Relaxed structures from a DFT study of the etch step (*C)3Si(OH) + HCl(g) → (*C)3SiCl + H2O(g) (HCl replacing OH) on 4H-SiC(0001), with one OH on each top Si atom

They can include metastable forms, forms that only their symmetry keeps from distorting, and reference structures, such as a clean host or a free molecule. Many lattices were held, and may come from another functional. Learned potentials proposed many of the starting structures, and made any amorphous part.

A slab (48 C, 1 Cl, 25 H, 12 O and 48 Si atoms), relaxed in r2SCAN+rVV10 with the first 36 atoms held:
134
Lattice="10.6518 0 0 -5.3259 9.2248 0 0 0 27.5" pbc="T T F"
H 0 0 6
H 5.326 0 6
H 2.663 1.538 6
H 7.989 1.538 6
H 0 3.075 6
H 5.326 3.075 6
H -2.663 4.613 6
H 2.663 4.613 6
H 0 6.15 6
H 5.326 6.15 6
H -2.663 7.688 6
H 2.663 7.688 6
C 0 0 7.098
C 5.326 0 7.098
C 2.663 1.537 7.098
C 7.989 1.537 7.098
C 0 3.075 7.098
C 5.326 3.075 7.098
C -2.663 4.612 7.098
C 2.663 4.612 7.098
C 0 6.15 7.098
C 5.326 6.15 7.098
C -2.663 7.687 7.098
C 2.663 7.687 7.098
Si 3.551 0 7.729
Si 8.877 0 7.729
Si 0.888 1.537 7.729
Si 6.214 1.537 7.729
Si -1.775 3.075 7.729
Si 3.551 3.075 7.729
Si 0.888 4.612 7.729
Si 6.213 4.612 7.729
Si -1.775 6.15 7.729
Si 3.551 6.15 7.729
Si -4.438 7.687 7.729
Si 0.888 7.687 7.729
C 3.551 0.002 9.614
C 8.877 0.001 9.615
C 0.888 1.537 9.615
C 6.214 1.536 9.615
C -1.775 3.076 9.615
C 3.551 3.076 9.615
C 0.888 4.611 9.616
C 6.214 4.612 9.615
C -1.775 6.151 9.615
C 3.551 6.151 9.615
C -4.438 7.687 9.615
C 0.888 7.686 9.616
Si 2.663 1.54 10.243
Si 7.989 1.539 10.243
Si 0 3.074 10.245
Si 5.326 3.073 10.243
Si -2.662 4.614 10.244
Si 2.663 4.614 10.244
Si 0 6.148 10.245
Si 5.326 6.149 10.243
Si -2.662 7.69 10.243
Si 2.663 7.689 10.244
Si -5.326 9.223 10.244
Si 0 9.223 10.243
C 2.663 1.542 12.124
C 7.99 1.541 12.125
C 0.001 3.072 12.128
C 5.327 3.07 12.124
C -2.662 4.617 12.128
C 2.664 4.617 12.125
C 0 6.144 12.129
C 5.326 6.146 12.124
C -2.662 7.693 12.125
C 2.663 7.691 12.125
C 0 9.22 12.125
C 5.327 9.221 12.126
Si 1.776 0.007 12.76
Si 7.102 0.005 12.759
Si 4.439 1.531 12.759
Si 9.766 1.531 12.761
Si 1.777 3.082 12.76
Si 7.101 3.08 12.758
Si -0.887 4.606 12.767
Si 4.439 4.606 12.758
Si -3.55 6.158 12.757
Si 1.776 6.156 12.761
Si -0.887 7.681 12.761
Si 4.439 7.682 12.76
C 7.107 0.016 14.648
C 4.445 1.52 14.648
C 1.783 3.093 14.649
C 7.106 3.09 14.649
C 4.446 4.595 14.648
C -3.544 6.169 14.646
C 1.782 0.018 14.651
C 9.771 1.52 14.651
C -0.884 4.594 14.667
C 1.782 6.166 14.652
C -0.881 7.671 14.653
C 4.444 7.671 14.651
Si 2.678 1.558 15.26
Si 8.002 1.554 15.258
Si 0.017 3.05 15.267
Si 5.337 3.054 15.262
Si -2.659 4.63 15.25
Si 2.678 4.632 15.261
Si 0.015 6.134 15.266
Si 5.338 6.131 15.254
Si -2.65 7.709 15.26
Si 2.676 7.707 15.262
Si -5.312 9.206 15.262
Si 0.014 9.207 15.26
O 2.79 1.629 16.908
O 8.119 1.623 16.902
O 0.156 2.979 16.91
O 5.437 2.983 16.908
O -2.641 4.743 16.915
O 2.797 4.704 16.908
O 0.148 6.079 16.913
O 5.46 6.053 16.904
O -2.546 7.777 16.909
O 2.788 7.779 16.909
O -5.203 9.135 16.91
O 0.126 9.142 16.908
H 7.199 5.184 17.24
H 1.998 2.007 17.324
H 4.634 2.624 17.322
H 2 5.057 17.336
H 4.669 5.68 17.328
H 1.985 8.124 17.332
H -3.34 8.151 17.326
H -0.68 8.808 17.334
H 4.644 8.792 17.332
H 7.308 1.906 17.354
H -0.582 2.564 17.385
H -0.652 5.797 17.38
H -2.158 3.951 18.392
Cl -1.815 3.512 19.579

A slab (48 C, 1 Cl, 23 H, 11 O and 48 Si atoms), relaxed in r2SCAN+rVV10 with the first 36 atoms held:
131
Lattice="10.6518 0 0 -5.3259 9.2248 0 0 0 27.5" pbc="T T F"
H 0 0 6
H 5.326 0 6
H 2.663 1.538 6
H 7.989 1.538 6
H 0 3.075 6
H 5.326 3.075 6
H -2.663 4.613 6
H 2.663 4.613 6
H 0 6.15 6
H 5.326 6.15 6
H -2.663 7.688 6
H 2.663 7.688 6
C 0 0 7.098
C 5.326 0 7.098
C 2.663 1.537 7.098
C 7.989 1.537 7.098
C 0 3.075 7.098
C 5.326 3.075 7.098
C -2.663 4.612 7.098
C 2.663 4.612 7.098
C 0 6.15 7.098
C 5.326 6.15 7.098
C -2.663 7.687 7.098
C 2.663 7.687 7.098
Si 3.551 0 7.729
Si 8.877 0 7.729
Si 0.888 1.537 7.729
Si 6.214 1.537 7.729
Si -1.775 3.075 7.729
Si 3.551 3.075 7.729
Si 0.888 4.612 7.729
Si 6.213 4.612 7.729
Si -1.775 6.15 7.729
Si 3.551 6.15 7.729
Si -4.438 7.687 7.729
Si 0.888 7.687 7.729
C 3.549 0 9.615
C 8.877 0.002 9.614
C 0.887 1.538 9.614
C 6.214 1.536 9.615
C -1.776 3.078 9.616
C 3.552 3.076 9.614
C 0.888 4.611 9.615
C 6.215 4.612 9.616
C -1.776 6.15 9.617
C 3.552 6.151 9.615
C -4.438 7.687 9.615
C 0.887 7.685 9.613
Si 0 0 10.243
Si 2.663 1.539 10.242
Si 7.988 1.54 10.243
Si -0.001 3.075 10.244
Si 5.327 3.073 10.244
Si -2.663 4.615 10.248
Si 2.665 4.613 10.242
Si 0 6.148 10.243
Si 5.328 6.148 10.246
Si -2.664 7.687 10.246
Si 2.663 7.689 10.24
Si -0.001 9.222 10.241
C 2.662 1.541 12.121
C 7.988 1.542 12.126
C -0.001 3.072 12.127
C 5.327 3.071 12.127
C -2.663 4.617 12.137
C 2.666 4.615 12.122
C 0.001 6.145 12.125
C 5.328 6.146 12.13
C -2.664 7.689 12.131
C 2.663 7.691 12.118
C -5.325 9.223 12.122
C -0.001 9.22 12.121
Si 1.774 0.007 12.759
Si 7.1 0.004 12.754
Si 4.437 1.53 12.756
Si 9.764 1.531 12.76
Si 1.777 3.081 12.756
Si 7.1 3.079 12.765
Si -0.885 4.608 12.765
Si 4.439 4.606 12.764
Si -3.553 6.156 12.774
Si 1.779 6.155 12.754
Si -0.887 7.681 12.759
Si 4.437 7.684 12.756
C 1.779 0.016 14.648
C 7.103 0.012 14.64
C 4.441 1.518 14.642
C 1.782 3.09 14.643
C 1.787 6.164 14.638
C -0.881 7.67 14.649
C 4.441 7.676 14.636
C 9.768 1.521 14.651
C 7.104 3.084 14.667
C -0.879 4.6 14.668
C 4.444 4.594 14.653
C -3.55 6.166 14.684
Si 8 1.54 15.263
Si 2.675 1.555 15.256
Si 0.019 3.048 15.263
Si 5.327 3.051 15.27
Si -2.657 4.622 15.253
Si 2.674 4.629 15.257
Si 0.027 6.141 15.258
Si 5.315 6.138 15.282
Si -2.646 7.715 15.267
Si 2.677 7.705 15.253
Si 0.012 9.208 15.255
Si 5.336 9.202 15.259
O 2.783 1.636 16.903
O 8.094 1.57 16.91
O 0.153 2.951 16.908
O 5.403 2.954 16.912
O 2.756 4.696 16.905
O 0.197 6.096 16.903
O 5.321 6.137 16.917
O -2.504 7.815 16.909
O 2.77 7.774 16.899
O -5.217 9.124 16.906
O 0.117 9.144 16.903
H 7.285 1.895 17.336
H 1.986 2.014 17.312
H -0.625 2.56 17.336
H 4.595 2.58 17.304
Cl -2.596 4.652 17.342
H 1.966 5.101 17.301
H 4.555 5.692 17.313
H 1.968 8.141 17.307
H 4.659 8.701 17.309
H -0.697 8.814 17.318
H -0.597 5.821 17.387
H -3.325 8.08 17.354
